Relaxed structures: amorphous SiO2/HfO2 with an oxide layer of 75% Na and 25% Nb

Each slab has the added oxide between SiO2 below and HfO2 above. Learned potentials melted, quenched and relaxed it. DFT then relaxed only its middle, for up to 12 steps.

A slab (Hf24Na6Nb2O104Si24), relaxed in r2SCAN:
160
Lattice="10.5 0 0 0 10.5 0 0 0 28" pbc="T T F"
O 0.797 4.043 5.448
O 8.543 4.627 5.424
O 10.306 6.548 5.446
O 1.223 1.496 5.456
O 3.434 2.932 5.74
O 5.775 4.204 5.685
O 0.224 9.252 5.784
Si 10.056 5 5.929
Si 1.808 2.898 6.064
Si 1.114 0.074 6.237
Si 7.151 4.893 6.248
O 6.842 6.506 6.28
O 2.092 7.518 6.277
Si 0.482 7.724 6.329
O 2.669 10.062 6.29
Si 4.738 3.371 6.642
O 4.549 8.046 6.586
Si 3.081 8.616 6.924
Si 5.918 7.465 7.218
O 5.706 2.26 7.413
O 0.391 0.531 7.605
O 10.038 4.964 7.56
O 1.788 3.089 7.702
O 7.397 4.171 7.695
O 6.677 8.809 7.699
O 8.363 1.619 7.79
O 4.088 4.281 7.839
O 0.072 7.45 7.904
Si 7.131 2.637 8.18
Si 9.507 0.617 8.412
O 5.611 6.534 8.51
O 2.691 8.867 8.49
O 8.942 9.605 8.517
Si 2.647 4.184 8.574
O 1.87 5.605 8.564
Si 0.286 5.98 8.585
Si 7.537 9.067 9.045
O 7.107 2.662 9.79
O 7.596 7.678 9.813
O 9.843 1.115 9.91
Si 6.479 6.506 9.948
O 10.094 5.942 10.023
Si 2.795 9.21 10.041
O 6.787 10.119 10.028
O 2.729 3.606 10.113
O 1.42 10.013 10.225
O 4.162 10.038 10.281
O 7.501 5.379 10.545
Si 0.108 0.094 10.93
Na 0.262 3.152 10.932
O 2.862 7.818 10.861
O 5.18 3.929 11.068
O 5.36 6.848 11.073
Si 5.546 10.35 11.059
Si 6.352 2.815 11.204
Si 8.998 5.704 11.274
O 5.568 1.419 11.443
Si 3.616 3.947 11.463
O 9.733 9.461 11.622
Si 3.872 6.925 11.741
O 3.218 5.45 11.875
O 0.602 1.193 12.03
O 9.59 4.517 12.115
O 8.831 7.066 12.22
O 7.256 2.968 12.544
O 5.66 9.601 12.487
O 3.309 2.971 12.697
O 2.562 10.066 12.667
O 4.047 7.491 13.228
Si 1.333 0.398 13.255
Nb 9.789 8.361 13.337
Na 6.552 7.35 13.358
O 0.599 7.261 13.713
Na 6.452 1.099 13.783
O 7.343 5.41 13.85
Hf 4.029 9.451 13.878
Si 7.28 3.864 13.972
O 0.184 10.069 14.005
O 1.769 1.61 14.233
Si 3.286 2.232 14.169
Na 9.661 5.391 14.205
O 4.301 0.986 14.276
O 5.889 3.327 14.69
Na 2.566 6.651 14.766
Na 10.168 1.67 15.044
O 8.482 3.259 14.993
O 8.761 8.489 14.987
O 2.531 8.968 15.122
O 3.29 3.294 15.391
O 5.383 8.698 15.383
Hf 5.323 3.839 16.51
O 9.987 5.409 16.605
O 10.381 0.033 16.756
O 7.002 5.062 16.813
O 3.713 5.291 16.755
Hf 1.872 9.576 16.823
O 0.2 2.999 16.913
Hf 9.053 9.047 16.923
O 3.916 10.426 16.888
O 2.001 1.3 16.98
Hf 8.733 3.747 16.999
O 7.11 9.971 17.014
Nb 5.256 9.148 17.133
Hf 2.171 3.527 17.212
O 6.726 2.512 17.26
O 0.451 8.068 17.3
O 3.297 8.161 17.642
O 4.098 2.856 17.816
O 8.583 7.491 18.133
Hf 10.403 6.349 18.223
O 5.627 7.563 18.185
Hf 7.278 0.982 18.448
Hf 0.253 1.348 18.376
O 8.902 2.265 18.445
Hf 3.722 6.381 18.394
Hf 3.448 1.136 18.502
Hf 7.079 6.163 18.465
O 1.81 5.372 18.597
O 5.368 0.044 18.891
O 8.806 4.996 18.881
O 5.328 5.111 18.935
O 1.81 10.285 18.929
O 8.903 10.252 18.877
O 1.834 2.571 19.004
O 3.587 0.994 20.546
O 7.092 0.994 20.546
O 0.081 0.997 20.551
O 0.09 6.249 20.56
O 3.597 6.249 20.551
O 7.091 6.247 20.555
O 0.088 3.723 20.749
O 3.591 3.72 20.737
O 7.09 3.719 20.746
O 3.587 8.969 20.745
O 7.09 8.966 20.747
O 0.086 8.969 20.752
Hf 1.841 4.839 21.035
Hf 5.341 4.838 21.034
Hf 8.838 4.839 21.041
Hf 1.837 10.086 21.034
Hf 5.339 10.082 21.028
Hf 8.837 10.086 21.035
Hf 7.088 2.246 22.132
Hf 0.087 2.251 22.136
Hf 3.589 2.251 22.128
Hf 0.088 7.502 22.145
Hf 3.59 7.5 22.138
Hf 7.088 7.499 22.142
O 1.837 0.959 22.502
O 5.34 0.955 22.497
O 8.835 0.956 22.509
O 1.847 6.207 22.51
O 5.34 6.205 22.511
O 8.838 6.207 22.517
O 1.842 3.399 22.557
O 5.336 3.397 22.558
O 8.836 3.398 22.565
O 5.338 8.648 22.561
O 8.836 8.65 22.57
O 1.838 8.65 22.566

A slab (Hf24Na6Nb2O104Si24), relaxed in r2SCAN:
160
Lattice="10.5 0 0 0 10.5 0 0 0 29" pbc="T T F"
O 4.267 8.167 5.441
O 5.078 5.465 5.495
O 4.216 2.88 5.57
O 3.462 0.288 5.684
O 9.48 2.924 5.881
O 6.843 3.628 5.934
O 1.594 2.156 5.964
Si 5.203 6.975 6.12
O 1.657 8.867 6.08
Si 3.172 1.799 6.241
Si 5.261 3.991 6.195
O 6.788 7.422 6.223
Si 3.259 9.254 6.192
O 10.28 0.239 6.317
O 8.656 5.58 6.404
Si 0.085 1.847 6.513
Si 8.335 3.964 6.508
O 9.494 8.159 6.453
Si 0.212 9.227 6.804
Si 8.275 7.118 6.885
O 4.516 6.729 7.56
O 4.916 3.97 7.807
O 3.715 9.208 7.762
O 3.427 1.845 7.852
O 0.013 2.103 8.114
O 8.313 3.641 8.089
O 0.502 9.185 8.422
O 8.092 7.309 8.505
Si 3.869 7.798 8.56
Si 4.4 2.756 8.78
Si 9.313 2.744 8.982
O 2.362 7.375 8.988
O 5.733 1.923 9.175
Si 1.075 8.151 9.556
Na 1.254 0.822 9.767
O 8.351 1.731 9.838
O 10.172 3.858 9.761
O 10.35 7.164 9.807
O 4.817 7.848 9.851
O 3.538 3.309 10.004
Si 8.746 7.275 10.015
Si 6.828 2.131 10.414
O 6.986 3.717 10.689
O 8.312 5.892 10.689
O 1.566 9.047 10.794
O 8.413 8.47 11.076
Si 0.224 4.036 11.252
Si 4.514 7.823 11.448
O 1.327 2.861 11.45
Si 2.956 2.98 11.488
O 0.999 5.421 11.476
O 0.081 0.461 11.633
Si 7.945 4.641 11.6
O 3.21 6.898 11.707
O 3.451 1.469 11.762
O 4.261 9.378 11.774
O 6.512 1.454 11.859
O 9.334 3.865 12.105
O 5.752 7.2 12.244
Si 0.864 9.717 12.157
O 3.233 4.32 12.348
Si 2.338 5.716 12.357
Si 3.654 0.085 12.64
Na 9.053 1.546 12.673
Si 8.782 8.645 12.715
O 10.424 8.544 12.805
O 7.183 5.044 12.924
O 2.168 10.125 13.129
Si 6.659 6.513 13.421
Si 5.896 1.684 13.472
O 8.04 7.412 13.487
O 8.332 9.983 13.473
O 4.784 0.463 13.726
O 5.261 3.078 13.741
O 1.946 5.997 13.847
O 7.146 1.493 14.51
Na 4.157 4.775 14.52
O 5.986 6.255 14.812
O 10.001 1.321 15.083
Nb 8.546 0.367 15.371
Na 6.911 3.894 15.401
O 1.692 8.392 15.397
Na 1.628 0.105 15.634
Nb 1.531 6.654 15.652
O 10.322 5.802 15.871
Na 7.57 7.462 15.882
O 9.094 9.192 16.014
O 3.087 5.735 16.248
O 8.269 0.89 17.297
O 5.756 3.842 17.487
O 5.746 0.344 17.635
O 3.23 0.376 17.633
O 0.556 3.73 17.639
O 8.53 3.864 17.605
O 0.694 7.32 17.607
O 5.826 7.46 17.582
O 0.372 0.315 17.673
O 3.32 3.695 17.772
Hf 4.446 5.624 17.846
O 8.627 7.229 17.803
Hf 9.893 5.492 17.866
O 3.376 7.533 17.882
Hf 9.933 8.925 17.91
Hf 9.871 2.138 18.022
Hf 4.584 2.098 18.075
Hf 4.637 9.138 18.131
Hf 7.195 0.411 19.134
Hf 7.169 3.921 19.127
Hf 1.906 0.323 19.199
Hf 1.93 3.807 19.197
Hf 7.16 7.305 19.183
O 6.024 5.612 19.315
Hf 1.967 7.327 19.251
O 6.069 2.145 19.439
O 0.819 5.568 19.369
O 0.849 9.049 19.437
O 8.625 9.284 19.444
O 0.814 2.06 19.485
O 6.103 9.131 19.51
O 8.612 2.068 19.617
O 8.56 5.527 19.648
O 3.346 5.579 19.586
O 3.357 2.029 19.683
O 3.373 9.225 19.715
O 2.2 0.359 21.314
O 7.45 0.356 21.314
O 2.2 3.857 21.316
O 7.447 3.859 21.316
O 2.2 7.359 21.313
O 7.45 7.354 21.313
O 4.728 0.359 21.515
O 9.98 0.355 21.514
O 4.728 3.861 21.514
O 9.978 3.853 21.515
O 4.729 7.359 21.512
O 9.978 7.356 21.511
Hf 3.617 2.11 21.799
Hf 8.867 2.104 21.8
Hf 3.616 5.61 21.799
Hf 8.867 5.605 21.798
Hf 3.617 9.108 21.799
Hf 8.868 9.107 21.799
Hf 0.956 0.354 22.901
Hf 6.203 0.357 22.901
Hf 0.954 3.853 22.901
Hf 6.202 3.858 22.902
Hf 0.953 7.354 22.9
Hf 6.205 7.357 22.9
O 2.251 2.106 23.272
O 5.057 2.111 23.327
O 7.498 2.106 23.27
O 10.31 2.104 23.326
O 2.251 5.608 23.272
O 5.06 5.611 23.326
O 7.502 5.61 23.273
O 10.311 5.605 23.323
O 2.251 9.106 23.272
O 5.059 9.107 23.326
O 7.5 9.11 23.27
O 10.31 9.105 23.325

A slab (Hf24Na6Nb2O104Si24), relaxed in r2SCAN:
160
Lattice="10.5 0 0 0 10.5 0 0 0 29" pbc="T T F"
O 6.141 0.869 5.373
O 4.824 8.987 5.494
O 6.362 3.542 5.6
O 5.346 5.989 5.551
O 8.602 1.873 5.66
O 3.577 0.885 5.993
Si 7.016 2.098 6
Si 4.957 0.007 6.101
O 0.947 1.643 6.134
O 10.083 3.88 6.123
O 1.465 5.712 6.227
O 9.335 6.486 6.184
Si 5.143 7.518 6.161
Si 9.977 2.309 6.469
Si 5.979 4.816 6.529
O 6.708 7.78 6.641
Si 10.425 5.354 6.679
Si 2.174 0.802 6.814
O 1.809 9.721 6.786
O 3.753 7.246 7.024
Si 7.979 6.825 7.059
O 7.331 5.355 7.248
Si 2.366 6.455 7.378
O 6.782 2.084 7.612
O 5.356 10.391 7.699
O 5.014 4.557 7.81
O 1.222 7.476 7.923
O 9.706 1.882 8.015
Si 1.21 9.049 8.133
O 10.347 5.186 8.295
O 2.41 1.189 8.41
O 8.545 7.534 8.379
O 10.334 9.829 8.408
Si 6.513 0.741 8.47
O 2.702 5.34 8.505
O 7.905 10.429 8.488
Si 9.359 0.531 8.849
Si 4.13 4.897 9.126
O 2.175 9.319 9.427
Si 2.582 0.357 9.793
Si 0.156 5.366 9.88
O 6.184 1.202 9.969
O 4.008 3.584 10.036
O 4.529 6.205 9.957
Si 8.345 7.144 9.988
O 9.471 0.978 10.401
O 9.182 5.807 10.399
O 0.7 3.944 10.459
O 6.906 6.653 10.483
O 3.965 0.173 10.571
O 1.066 6.487 10.7
O 8.868 8.481 10.774
O 1.573 0.971 10.866
Na 3.235 8.085 11.185
Si 5.282 0.843 11.261
Si 5.512 6.343 11.278
Si 0.114 0.992 11.543
Si 4.221 3.603 11.656
Si 1.094 3.704 12.034
O 5.273 4.811 11.971
O 4.877 2.189 12.067
O 5.107 7.482 12.23
O 5.971 10.298 12.226
O 2.704 3.652 12.281
Si 9.341 8.818 12.3
O 0.196 2.369 12.424
Si 0.932 6.592 12.388
O 10.381 10.12 12.392
O 0.499 5.013 12.824
O 10.105 7.485 12.813
O 2.244 7.151 12.994
O 8.133 9.204 13.259
Si 6.745 10.011 13.647
Na 8.88 4.494 13.686
Na 4.175 7.188 14.172
O 7.101 0.965 14.262
O 5.927 9.006 14.59
O 1.112 2.696 15.141
Na 0.531 10.492 15.097
O 8.76 3.441 15.632
Hf 7.299 1.894 16.05
Na 3.475 2.13 16.105
O 5.56 6.364 16.127
O 5.78 3.275 16.243
O 9.296 1.089 16.411
Nb 10.421 2.875 16.414
O 2.169 0.207 16.484
Hf 6.107 8.348 16.512
O 6.598 0.055 16.794
Nb 5.431 4.868 17.381
O 0.569 4.254 17.587
O 3.57 3.916 17.675
O 7.545 7.768 17.679
O 4.782 8.93 17.797
O 7.175 4.819 18.001
Na 9.196 5.865 17.988
O 0.83 6.87 18.016
O 0.476 1.826 18.122
O 7.516 2.022 18.181
O 4.025 6.352 18.192
O 4.003 1.217 18.332
Hf 2.05 0.301 18.35
Hf 9.18 0.588 18.447
Hf 2.241 5.464 18.399
O 0.127 9.725 18.629
Hf 5.809 0.247 18.709
O 7.783 9.984 19.232
O 5.403 4.148 19.416
O 2.488 9.146 19.391
Hf 3.861 2.83 19.606
Hf 4.142 7.919 19.583
Hf 0.667 8.021 19.588
Hf 7.318 3.394 19.652
O 9.188 4.171 19.723
Hf 7.403 8.062 19.699
Hf 0.363 3.114 19.758
O 2.152 4.126 19.871
O 2.146 1.603 20.12
O 2.296 6.754 20.135
O 5.853 6.826 20.144
O 9.259 7.248 20.053
O 5.576 9.343 20.079
O 9.388 1.594 20.157
O 5.772 1.751 20.152
O 0.502 2.813 21.793
O 3.996 2.816 21.791
O 7.504 2.813 21.79
O 0.501 8.063 21.788
O 3.996 8.065 21.788
O 7.504 8.063 21.786
O 0.505 0.286 21.983
O 4.004 0.29 21.982
O 7.505 0.288 21.984
O 0.506 5.535 21.984
O 4.003 5.539 21.983
O 7.506 5.537 21.978
Hf 2.254 1.407 22.276
Hf 5.755 1.405 22.274
Hf 9.256 1.405 22.276
Hf 2.254 6.656 22.275
Hf 5.756 6.655 22.27
Hf 9.256 6.654 22.271
Hf 0.505 4.07 23.377
Hf 4.004 4.072 23.375
Hf 7.506 4.071 23.371
Hf 0.504 9.318 23.373
Hf 4.003 9.322 23.372
Hf 7.505 9.317 23.371
O 2.253 2.78 23.748
O 5.753 2.78 23.742
O 9.255 2.777 23.746
O 2.252 8.029 23.744
O 5.754 8.029 23.738
O 9.254 8.026 23.741
O 2.257 5.222 23.804
O 5.757 5.221 23.798
O 9.253 5.22 23.8
O 2.255 10.471 23.802
O 5.754 10.469 23.801
O 9.255 10.468 23.803

A slab (Hf24Na6Nb2O104Si24), relaxed in r2SCAN:
160
Lattice="10.5 0 0 0 10.5 0 0 0 29" pbc="T T F"
O 1.266 4.502 5.463
O 9.204 5.132 5.64
O 0.423 7.21 5.572
O 2.024 1.841 5.789
O 6.231 4.824 5.828
O 7.524 7.031 5.897
O 1.295 9.807 5.856
Si 0.225 5.643 6.028
O 9.134 9.117 6.011
O 6.347 9.361 5.978
O 3.734 3.728 6.172
Si 7.704 5.474 6.235
Si 2.143 3.384 6.292
Si 0.193 8.676 6.296
O 3.873 10.435 6.38
Si 2.305 0.413 6.522
Si 7.675 8.526 6.458
Si 4.957 4.532 6.857
Si 5.14 9.681 7.053
O 4.251 5.845 7.495
O 0.579 5.734 7.621
O 1.551 3.405 7.834
O 7.866 5.01 7.783
O 4.654 8.32 7.793
O 0.396 8.59 7.888
O 2.048 0.667 8.106
O 5.615 3.677 8.073
O 7.579 8.41 8.084
O 5.914 10.472 8.255
O 7.849 2.363 8.523
Si 7.139 3.821 8.602
Si 4.088 7.032 8.582
Si 1.022 4.642 8.746
O 2.556 7.418 8.933
Si 7.001 9.549 9.078
Si 1.189 8.236 9.236
O 10.312 3.812 9.52
O 8.156 0.058 9.644
Si 1.672 0.589 9.596
O 2.114 5.001 9.793
O 0.26 1.248 9.889
Si 7.83 1.609 10.021
Na 4.063 4.025 10.115
O 7.332 4.448 10.148
O 4.485 6.547 10.119
O 1.535 9.568 10.092
O 2.867 1.415 10.285
O 0.263 7.42 10.299
O 6.253 8.979 10.372
Si 10.441 2.658 10.639
O 6.304 1.689 10.665
O 7.96 6.981 11.02
O 8.895 2.283 11.075
Si 8.118 5.372 11.307
O 9.778 5.263 11.455
Si 0.418 6.465 11.632
Si 3.622 6.842 11.561
O 3.575 8.475 11.687
Si 2.588 1.811 11.835
O 1.171 2.666 11.802
O 2.046 6.405 11.931
Nb 7.253 8.485 11.936
Si 5.473 1.541 12.072
O 4.077 2.473 12.141
Na 0.211 9.492 12.12
O 5.012 0.02 12.399
O 2.421 0.371 12.588
O 8.477 9.627 12.586
O 7.412 5.149 12.74
O 4.467 6.058 12.697
Si 3.631 9.678 12.809
O 10.35 7.242 12.975
O 6.538 2.022 13.168
O 6.303 7.883 13.336
O 0.102 4.538 14.066
Hf 6.025 5.916 14.055
O 3.448 9.099 14.239
Na 2.79 6.938 14.4
Hf 9.706 6.279 14.642
Si 6.324 2.41 14.721
Na 8.659 0.028 14.809
O 5.877 3.989 14.851
O 2.812 4.069 15.131
O 7.708 6.528 15.165
O 4.953 1.723 15.31
Si 1.207 4.348 15.252
O 7.601 1.942 15.572
O 4.733 6.708 15.608
O 1.047 5.993 15.685
O 9.861 7.921 15.873
Na 4.142 10.181 15.976
O 0.616 3.199 16.216
Hf 4.281 3.312 16.381
Hf 7.912 7.88 16.828
O 7.399 9.785 16.753
O 2.391 0.591 17.226
O 9.461 5.675 17.246
O 5.275 4.829 17.287
O 9.69 0.864 17.439
Nb 4.509 6.798 17.449
Hf 0.504 7.043 17.51
Hf 7.559 1.385 17.574
O 2.543 6.202 17.649
Hf 0.982 1.91 17.674
O 5.777 2.413 17.873
O 2.932 3.191 17.855
O 6.269 7.317 17.868
O 3.879 8.55 17.882
O 9.083 8.081 18.405
O 0.986 8.759 18.387
O 8.094 3.156 18.471
Hf 9.431 4.589 18.909
Hf 2.695 9.96 18.852
O 0.644 3.406 19.003
Hf 6.194 4.168 18.963
Hf 2.372 4.702 19.004
Na 5.933 9.394 18.964
Hf 9.708 9.903 18.95
O 7.88 0.362 19.332
O 0.872 0.59 19.446
O 4.327 5.514 19.409
O 7.665 5.49 19.441
O 0.644 5.916 19.354
O 4.222 0.435 19.507
O 2.519 4.503 21.072
O 6.023 4.494 21.075
O 9.519 4.498 21.072
O 2.514 9.748 21.071
O 6.02 9.745 21.077
O 9.511 9.748 21.075
O 2.519 1.773 21.273
O 6.02 1.769 21.28
O 9.517 1.773 21.276
O 2.517 7.025 21.257
O 6.016 7.019 21.265
O 9.514 7.022 21.261
Hf 0.766 5.908 21.55
Hf 0.766 0.658 21.561
Hf 4.267 0.658 21.567
Hf 7.768 0.656 21.568
Hf 4.265 5.906 21.555
Hf 7.766 5.903 21.555
Hf 2.519 3.244 22.657
Hf 6.021 3.241 22.662
Hf 9.521 3.244 22.66
Hf 2.515 8.489 22.651
Hf 6.017 8.486 22.655
Hf 9.515 8.487 22.654
O 0.768 4.533 23.023
O 4.266 4.532 23.027
O 7.771 4.531 23.03
O 0.762 9.778 23.026
O 4.262 9.777 23.029
O 7.765 9.775 23.035
O 0.77 2.092 23.088
O 4.269 2.092 23.094
O 7.771 2.09 23.096
O 0.767 7.337 23.077
O 4.264 7.337 23.081
O 7.766 7.335 23.082

A slab (Hf24Na6Nb2O104Si24), relaxed in r2SCAN:
160
Lattice="10.5 0 0 0 10.5 0 0 0 29" pbc="T T F"
O 4.432 2.27 5.479
O 1.666 3.479 5.595
O 6.175 0.134 5.764
O 9.395 3.806 5.823
O 7.003 2.709 5.896
O 8.606 9.774 6.147
Si 5.783 1.675 6.206
Si 3.135 2.977 6.212
O 7.207 5.324 6.438
O 6.801 7.912 6.42
Si 0.353 3.848 6.547
Si 7.929 3.869 6.549
O 0.163 8.031 6.47
Si 7.053 9.508 6.59
O 0.58 0.2 6.704
O 3.737 4.37 6.777
O 2.503 6.864 6.923
Si 10.016 9.482 6.887
O 2.725 1.775 7.217
O 0.433 5.36 7.163
Si 6.63 6.561 7.325
Si 0.928 6.899 7.376
Si 3.577 5.791 7.522
O 5.041 6.431 7.614
Si 1.262 1.297 7.707
O 0.365 2.667 7.693
O 5.627 1.62 7.84
O 8.175 3.65 8.136
O 6.676 9.743 8.163
O 9.646 9.429 8.455
O 7.392 6.573 8.77
Si 6.426 0.661 8.898
O 0.65 7.372 8.932
O 2.892 5.455 8.954
O 1.536 0.612 9.135
O 7.923 1.244 9.16
Si 8.18 2.831 9.532
Si 10.108 8.461 9.64
Na 5.326 5.148 10.118
O 2.339 3.283 10.214
O 5.723 0.194 10.277
O 9.553 3.056 10.34
Si 2.218 4.893 10.298
Si 7.806 6.653 10.384
O 8.861 7.87 10.42
O 6.938 3.373 10.469
O 0.677 5.234 10.473
Si 1.416 0.018 10.648
O 0.172 9.528 10.698
O 8.695 5.406 10.943
O 3.913 1.598 11.246
Si 9.948 4.408 11.202
O 6.48 6.761 11.224
O 2.567 9.553 11.334
O 3.23 5.46 11.444
Si 2.54 2.372 11.537
O 1.336 1.301 11.649
Si 5.234 0.837 11.684
Na 4.897 8.177 11.657
Si 6.699 3.321 12.153
O 5.246 4.091 12.207
O 6.423 1.71 12.319
O 10.489 3.986 12.635
Si 3.813 4.597 12.735
O 2.806 3.325 12.795
O 4.992 10.241 12.837
Si 2.229 9.007 12.88
O 3.174 7.712 13.067
O 7.7 3.849 13.201
O 0.697 8.73 13.191
Na 7.32 6.085 13.549
Na 7.662 10.372 13.462
O 8.397 8.287 13.657
O 3.944 5.519 14.029
O 2.723 10.083 13.991
O 1.371 6.28 14.321
Nb 9.933 7.679 14.345
Si 2.921 6.762 14.433
Si 4.277 10.484 14.379
Hf 0.364 4.463 14.571
O 9.389 5.908 14.558
O 4.081 1.436 14.996
O 2.113 3.714 15.169
O 5.179 9.506 15.264
O 7.387 0.637 15.492
O 3.188 7.618 15.712
Na 1.19 10.18 15.735
Na 7.851 2.857 15.808
O 10.163 8.487 15.971
O 10.041 3.518 16.068
Hf 3.101 2.654 16.426
Nb 6.424 10.209 16.687
O 4.816 3.342 17.041
O 1.665 1.301 17.34
O 4.802 6.367 17.462
O 9.074 6.546 17.597
O 1.777 9.112 17.598
O 5.479 0.991 17.685
O 8.879 1.863 17.793
O 1.698 6.527 17.849
Hf 3.47 7.835 17.751
Hf 0.158 2.824 17.877
O 2.072 3.714 17.901
O 5.189 8.967 17.918
Hf 0.089 7.821 17.978
O 7.689 9.759 18.027
Hf 5.393 2.886 18.854
O 6.855 4.348 18.947
O 10.293 9.608 19.029
Hf 1.634 0.062 19.064
O 10.414 4.347 19.145
Hf 8.746 0.528 19.185
Hf 8.721 5.599 19.235
Hf 5.409 5.878 19.207
Hf 2.062 5.171 19.252
Hf 5.011 10.356 19.408
O 4.058 4.289 19.462
O 3.288 9.471 19.535
O 3.84 1.542 19.625
O 0.167 1.555 19.67
O 3.531 6.806 19.702
O 6.88 1.439 19.766
O 7.114 6.855 19.773
O 10.392 6.889 19.786
O 1.808 0.358 21.378
O 5.31 0.362 21.377
O 8.816 0.358 21.378
O 1.807 5.608 21.378
O 5.306 5.611 21.377
O 8.816 5.609 21.378
O 1.808 2.886 21.574
O 5.304 2.889 21.57
O 8.805 2.886 21.576
O 1.804 8.136 21.577
O 5.304 8.138 21.574
O 8.802 8.135 21.576
Hf 0.056 1.773 21.861
Hf 3.556 1.775 21.861
Hf 7.054 1.776 21.862
Hf 0.054 7.023 21.864
Hf 3.553 7.026 21.863
Hf 7.052 7.025 21.864
Hf 1.807 4.36 22.963
Hf 5.305 4.361 22.961
Hf 8.808 4.36 22.962
Hf 1.805 9.611 22.963
Hf 5.305 9.611 22.962
Hf 8.805 9.609 22.963
O 0.057 0.403 23.335
O 3.555 0.405 23.334
O 7.057 0.405 23.332
O 0.058 5.654 23.338
O 3.555 5.656 23.335
O 7.056 5.654 23.333
O 0.057 3.214 23.385
O 3.557 3.214 23.387
O 7.053 3.215 23.387
O 0.053 8.463 23.388
O 3.556 8.465 23.388
O 7.051 8.464 23.39

A slab (Hf24Na6Nb2O104Si24), relaxed in r2SCAN:
160
Lattice="10.5 0 0 0 10.5 0 0 0 29" pbc="T T F"
O 7.487 4.775 5.471
O 4.785 4.361 5.58
O 6.222 2.207 5.743
O 2.153 3.563 5.94
O 9.976 4.324 5.904
O 9.567 6.902 5.936
Si 6.265 3.812 6.029
O 0.274 1.742 6.23
Si 8.825 5.439 6.234
O 1.538 8.068 6.156
O 9.984 9.557 6.325
O 6.051 10.086 6.303
O 8.296 1.01 6.397
Si 0.625 3.317 6.474
Si 3.409 4.463 6.463
O 2.889 5.972 6.485
O 4.306 8.141 6.56
Si 6.728 1.001 6.727
Si 10.488 8.053 6.674
Si 9.77 0.587 6.818
Si 2.859 7.511 6.925
Si 5.507 8.925 7.306
O 6.395 3.799 7.65
O 8.242 5.737 7.72
O 6.797 7.999 7.744
O 0.604 3.731 8.029
O 3.838 4.085 7.997
O 0.049 7.833 8.326
O 9.853 0.628 8.425
O 6.477 1.127 8.355
Na 1.798 1.807 8.431
Si 7.15 6.618 8.537
O 2.609 7.785 8.508
O 4.895 9.647 8.625
O 3.797 1.528 8.714
Si 5.287 4.387 8.659
O 5.663 5.964 8.725
Si 5.06 0.73 9.113
Na 2.24 4.988 9.39
Na 9.89 5.174 9.351
Si 1.258 7.93 9.396
Si 10.392 0.095 9.914
O 1.07 9.481 9.885
O 7.797 6.749 10.004
O 5.259 3.788 10.138
O 1.158 6.736 10.414
O 0.715 1.383 10.485
O 5.493 1.144 10.69
O 9.291 10.137 11.018
O 1.415 3.856 11.137
Si 5.715 2.65 11.222
O 7.297 2.988 11.503
O 9.434 4.564 11.545
Si 1.352 2.267 11.648
Si 7.514 7.029 11.582
O 6.324 8.075 11.856
O 8.913 7.696 12.086
O 2.767 1.865 12.232
Si 0.327 4.234 12.337
Si 8.037 4.17 12.295
O 7.194 5.582 12.3
Na 0.736 7.257 12.4
Si 9.113 9.301 12.432
O 4.987 3.076 12.624
O 0.289 2.653 12.845
O 0.021 9.283 13.243
O 7.78 9.763 13.216
Si 6.362 8.872 13.34
Si 3.596 2.698 13.408
O 0.704 5.345 13.379
O 5.113 9.915 13.455
O 8.46 3.724 13.781
O 2.483 9.856 13.832
O 2.871 3.986 14.044
Si 3.903 10.425 14.42
O 3.906 1.551 14.497
Na 6.061 5.542 14.479
O 6.37 7.768 14.461
Si 1.17 9.118 14.45
O 1.561 7.521 14.618
Hf 1.857 5.519 15.092
Nb 8.947 3.559 15.653
O 0.564 9.847 15.732
O 0.225 4.556 15.905
O 4.061 9.895 15.919
O 7.494 4.646 16.029
O 3.795 5.553 15.962
Na 4.789 7.747 15.959
O 8.701 1.877 16.187
O 1.823 6.347 17.365
O 2.24 1.031 17.597
O 5.702 6.304 17.64
O 5.644 1.034 17.66
O 5.452 3.841 17.683
O 2.29 3.888 17.706
O 9.134 6.379 17.686
O 2.24 8.991 17.726
O 5.744 8.982 17.699
O 9.101 9.393 17.724
Hf 0.624 10.202 17.678
O 9.142 3.855 17.779
Nb 3.944 5.052 17.775
Hf 3.922 10.343 17.9
Hf 0.334 5.162 18.024
Hf 7.386 5.205 18.018
Hf 7.279 10.282 17.959
O 0.178 1.338 18.904
Hf 2.183 2.434 19.112
O 7.563 1.323 19.211
Hf 5.586 2.445 19.159
O 3.801 6.454 19.159
Hf 2.09 7.643 19.154
Hf 5.627 7.665 19.201
Hf 9.157 7.809 19.154
Hf 9.158 2.523 19.266
O 3.89 1.3 19.443
O 0.365 6.568 19.511
O 7.416 6.653 19.486
O 0.437 3.809 19.642
O 3.894 3.801 19.642
O 7.32 3.861 19.617
O 3.939 9.013 19.622
O 0.429 9.088 19.557
O 7.356 9.146 19.644
O 2.146 2.675 21.297
O 5.649 2.672 21.295
O 9.143 2.674 21.294
O 2.151 7.925 21.301
O 5.644 7.923 21.294
O 9.145 7.923 21.297
O 2.147 5.203 21.491
O 5.646 5.2 21.489
O 9.147 5.202 21.491
O 9.146 10.45 21.491
O 2.146 10.453 21.493
O 5.644 10.451 21.494
Hf 0.396 4.09 21.779
Hf 3.896 4.088 21.777
Hf 7.395 4.088 21.778
Hf 0.396 9.34 21.782
Hf 3.895 9.338 21.782
Hf 7.394 9.339 21.779
Hf 2.146 1.426 22.881
Hf 5.645 1.426 22.882
Hf 9.145 1.426 22.879
Hf 2.148 6.674 22.883
Hf 5.646 6.675 22.879
Hf 9.146 6.675 22.882
O 0.395 0.281 23.306
O 3.894 0.279 23.308
O 7.396 0.28 23.304
O 0.393 2.722 23.252
O 3.897 2.721 23.253
O 7.396 2.723 23.255
O 0.397 5.529 23.305
O 3.897 5.527 23.304
O 7.396 5.529 23.303
O 0.395 7.971 23.257
O 3.899 7.97 23.259
O 7.393 7.972 23.254
